Relaxed surfaces of Be3ZnSe4 (P-43m)

Miller indices refer to the conventional cell with roughly a = 5.3 Å. A slab's termination, or an adsorbate's site, needn't be the most stable one. Unless it was free, the lattice is the bulk crystal's, which may come from another functional.

A (110) slab (9 Be, 12 Se and 3 Zn atoms), relaxed in r2SCAN with the first 8 atoms held:
24
Lattice="5.2933 0 0 0 7.4858 0 0 0 23.3859" pbc="T T F"
Se 1.386 3.743 10.713
Be 2.647 1.871 10.802
Be 2.647 5.614 10.802
Se 1.386 0 10.89
Be 0 0 12.673
Se 3.907 1.783 12.673
Zn 0 3.743 12.673
Se 3.907 5.703 12.673
Se 1.486 0 6.833
Se 1.246 3.743 7.011
Be 2.316 1.903 7.504
Be 2.316 5.583 7.504
Zn 0.076 0 8.81
Be 0.011 3.743 8.881
Se 3.938 1.954 8.952
Se 3.938 5.532 8.952
Se 1.409 0 14.461
Be 2.665 1.872 14.594
Se 1.389 3.743 14.649
Be 2.665 5.613 14.594
Be 4.929 3.743 15.939
Zn 4.945 0 16.033
Se 3.817 1.996 16.502
Se 3.817 5.49 16.502

A (100) slab (9 Be, 12 Se and 3 Zn atoms), relaxed in r2SCAN:
24
Lattice="5.2933 0 0 0 5.2933 0 0 0 29.8198" pbc="T T F"
Be 2.647 0 8.113
Se 3.956 1.519 8.168
Se 1.337 3.774 8.168
Zn 0 0 9.554
Be 2.647 2.647 9.645
Se 1.374 1.372 11.006
Se 3.92 3.922 11.006
Be 2.647 0 12.265
Be 0 2.647 12.265
Se 3.905 1.389 13.525
Se 1.388 3.904 13.525
Zn 0 0 14.91
Be 2.647 2.647 14.91
Se 1.389 1.388 16.295
Se 3.904 3.905 16.295
Be 2.647 0 17.555
Be 0 2.647 17.554
Se 3.922 1.374 18.814
Se 1.372 3.92 18.814
Be 2.647 2.647 20.175
Zn 0 0 20.266
Se 1.519 1.337 21.652
Be 0 2.647 21.707
Se 3.774 3.956 21.652

A (210) slab (15 Be, 20 Se and 5 Zn atoms), relaxed in r2SCAN with the first 16 atoms held:
40
Lattice="5.2933 0 0 0 11.8361 0 0 0 26.9597" pbc="T T F"
Se 3.907 4.227 11.141
Be 2.647 0 11.704
Be 0 5.918 11.704
Se 3.907 7.609 12.268
Se 1.386 1.747 12.38
Be 2.647 3.551 12.888
Zn 0 9.469 12.888
Se 1.386 5.354 13.396
Se 3.907 11.328 13.508
Be 0 1.184 14.072
Be 2.647 7.102 14.072
Se 3.907 2.875 14.635
Se 1.386 8.849 14.748
Zn 0 4.734 15.255
Be 2.647 10.653 15.255
Se 1.386 0.62 15.763
Se 1.146 11.368 7.598
Se 1.418 3.11 8.514
Be 2.197 1.126 8.617
Se 3.948 8.809 8.728
Be 2.373 10.149 8.768
Be 5.132 10.617 9.282
Be 2.294 4.657 9.746
Se 3.87 0.552 9.932
Se 1.24 6.501 9.908
Zn 0.071 2.443 10.417
Be 2.701 8.093 10.458
Se 1.398 10.084 10.968
Se 3.881 6.59 15.906
Be 5.281 8.363 16.44
Be 2.633 2.347 16.468
Se 3.856 9.948 17.014
Se 1.309 4.106 17.176
Zn 4.947 0.13 17.278
Be 2.53 5.988 17.643
Se 1.449 7.898 18.175
Se 3.745 1.834 18.341
Be 4.808 3.667 18.357
Zn 5.147 6.692 19.141
Se 3.618 5.106 19.507

A (331) slab (27 Be, 36 Se and 9 Zn atoms), relaxed in r2SCAN with the first 24 atoms held:
72
Lattice="7.4858 0 0 3.7429 16.315 0 0 0 24.0304" pbc="T T F"
Se 7.486 15.538 10.613
Se 1.96 7.238 10.671
Se 5.526 7.238 10.671
Se 3.743 15.497 10.786
Be 1.871 0.429 10.989
Be 5.614 0.429 10.989
Be 3.743 8.587 10.989
Zn 7.486 8.587 10.989
Se 3.743 4.375 11.827
Se 5.526 12.39 11.885
Se 9.446 12.39 11.885
Se 7.486 4.334 12
Be 1.871 5.581 12.203
Be 5.614 5.581 12.203
Be 3.743 13.739 12.203
Zn 7.486 13.739 12.203
Se 3.743 9.527 13.042
Se 1.783 1.227 13.099
Se 5.703 1.227 13.099
Se 7.486 9.486 13.214
Zn 3.743 2.576 13.417
Be 7.486 2.576 13.417
Be 5.614 10.734 13.417
Be 9.357 10.734 13.417
Se 7.486 0.189 6.906
Se 5.738 8.022 6.924
Se 9.234 8.022 6.924
Se 7.486 16.231 7.012
Zn 3.743 8.97 7.64
Be 1.901 0.802 7.73
Be 5.585 0.802 7.73
Be 7.486 8.932 7.732
Se 7.486 5.206 8.043
Se 3.743 5.085 8.17
Se 5.709 13.198 8.162
Se 9.263 13.198 8.162
Zn 3.743 14.523 8.339
Be 1.876 6.306 8.361
Be 5.609 6.306 8.361
Be 7.486 14.455 8.407
Se 7.486 10.393 9.396
Se 1.963 2.088 9.526
Se 5.523 2.088 9.526
Be 3.743 3.459 9.591
Zn 7.486 3.485 9.581
Se 3.743 10.362 9.592
Be 5.612 11.626 9.607
Be 9.36 11.626 9.607
Se 1.8 6.462 14.345
Se 5.686 6.462 14.345
Se 3.743 14.767 14.314
Se 7.486 14.661 14.504
Zn 3.743 7.842 14.745
Be 7.486 7.773 14.685
Be 5.622 15.951 14.683
Be 9.35 15.951 14.683
Be 1.872 4.627 15.369
Be 5.614 4.627 15.369
Be 7.486 12.73 15.362
Zn 3.743 12.786 15.467
Se 7.486 3.567 15.591
Se 5.718 11.539 15.66
Se 9.254 11.539 15.66
Se 3.743 3.619 15.886
Be 3.743 1.524 16.538
Zn 7.486 1.443 16.641
Be 5.65 9.584 16.627
Be 9.321 9.584 16.627
Se 2.015 0.316 16.847
Se 5.471 0.316 16.847
Se 7.486 8.466 16.861
Se 3.743 8.67 17.081
